Relaxed point defects in Li2TaNbO6 (R3)

Each is one defect in a periodic cell, named by the atoms that it adds and removes. Nearby atoms may have rearranged, and its site needn't be the most stable one. Unless it was free, the lattice is the bulk crystal's, which may come from another functional.

One interstitial Na atom (Li16NaNb8O48Ta8, charge +1), loosely relaxed in r2SCAN:
81
Lattice="-5.1363 -8.8963 0 -10.2726 0 0 -5.1363 -2.9654 -9.2268" pbc="T T T"
Li -12.83 -7.395 -9.16
Li -7.721 -7.423 -9.174
Li -10.259 -2.983 -9.164
Ta -17.93 -10.351 -8.545
Ta -12.888 -10.35 -8.543
Ta -15.418 -5.976 -8.541
Ta -10.274 -5.928 -8.402
O -13.802 -2.857 -7.654
O -16.305 -10.564 -7.587
O -11.181 -10.532 -7.644
O -8.359 -8.879 -7.586
O -13.518 -8.835 -7.594
O -16.409 -7.295 -7.598
O -13.787 -6.118 -7.581
O -5.842 -4.415 -7.65
O -8.682 -2.801 -7.588
O -11.276 -7.276 -7.536
O -8.613 -6.126 -7.526
O -10.938 -4.391 -7.533
Li -15.408 -8.896 -6.898
Li -10.27 -8.876 -6.911
Li -12.828 -4.462 -6.907
Li -7.72 -4.45 -6.905
Nb -5.127 -2.957 -6.433
Nb -12.874 -7.416 -6.178
Nb -7.679 -7.437 -6.179
Nb -10.261 -2.932 -6.175
O -9.674 -10.375 -5.269
O -14.713 -10.302 -5.258
O -16.973 -8.794 -5.255
O -11.872 -8.747 -5.256
O -14.54 -7.598 -5.262
O -9.375 -7.647 -5.286
O -12.198 -5.852 -5.282
O -7.033 -5.907 -5.259
O -9.245 -4.299 -5.278
O -14.42 -4.228 -5.261
O -6.724 -3.202 -5.269
O -11.916 -3.141 -5.261
Li -10.27 -5.933 -4.594
Li -5.14 -5.909 -4.552
Li -7.682 -1.496 -4.561
Li -2.583 -1.496 -4.56
Li -5.126 -2.947 -3.986
Ta -15.41 -8.896 -3.886
Ta -10.277 -8.872 -3.925
Ta -12.832 -4.455 -3.926
Ta -7.716 -4.451 -3.927
O -13.758 -9.08 -2.959
O -8.649 -9.102 -2.96
O -10.95 -7.362 -2.99
O -5.805 -7.378 -2.961
O -13.833 -5.76 -2.964
O -8.703 -5.803 -2.996
O -11.181 -4.631 -2.982
O -6.023 -4.646 -3.033
O -8.339 -2.937 -2.963
O -3.255 -2.894 -3.041
O -6.139 -1.371 -3.046
O -11.257 -1.344 -2.965
Li -12.841 -7.409 -2.317
Li -7.706 -7.416 -2.321
Li -10.268 -2.963 -2.318
Na -5.142 -2.97 -1.96
Nb -5.137 -5.958 -1.561
Nb -10.266 -5.92 -1.618
Nb -7.725 -1.465 -1.566
Nb -2.545 -1.466 -1.568
O -12.144 -8.826 -0.684
O -7.034 -8.818 -0.672
O -14.397 -7.296 -0.664
O -9.279 -7.278 -0.663
O -11.941 -6.13 -0.673
O -6.831 -6.111 -0.686
O -9.602 -4.392 -0.666
O -11.844 -2.857 -0.682
O -9.391 -1.689 -0.675
O -4.506 -4.458 -0.541
O -6.742 -2.762 -0.538
O -4.159 -1.681 -0.543
Li -15.41 -8.903 -0.093
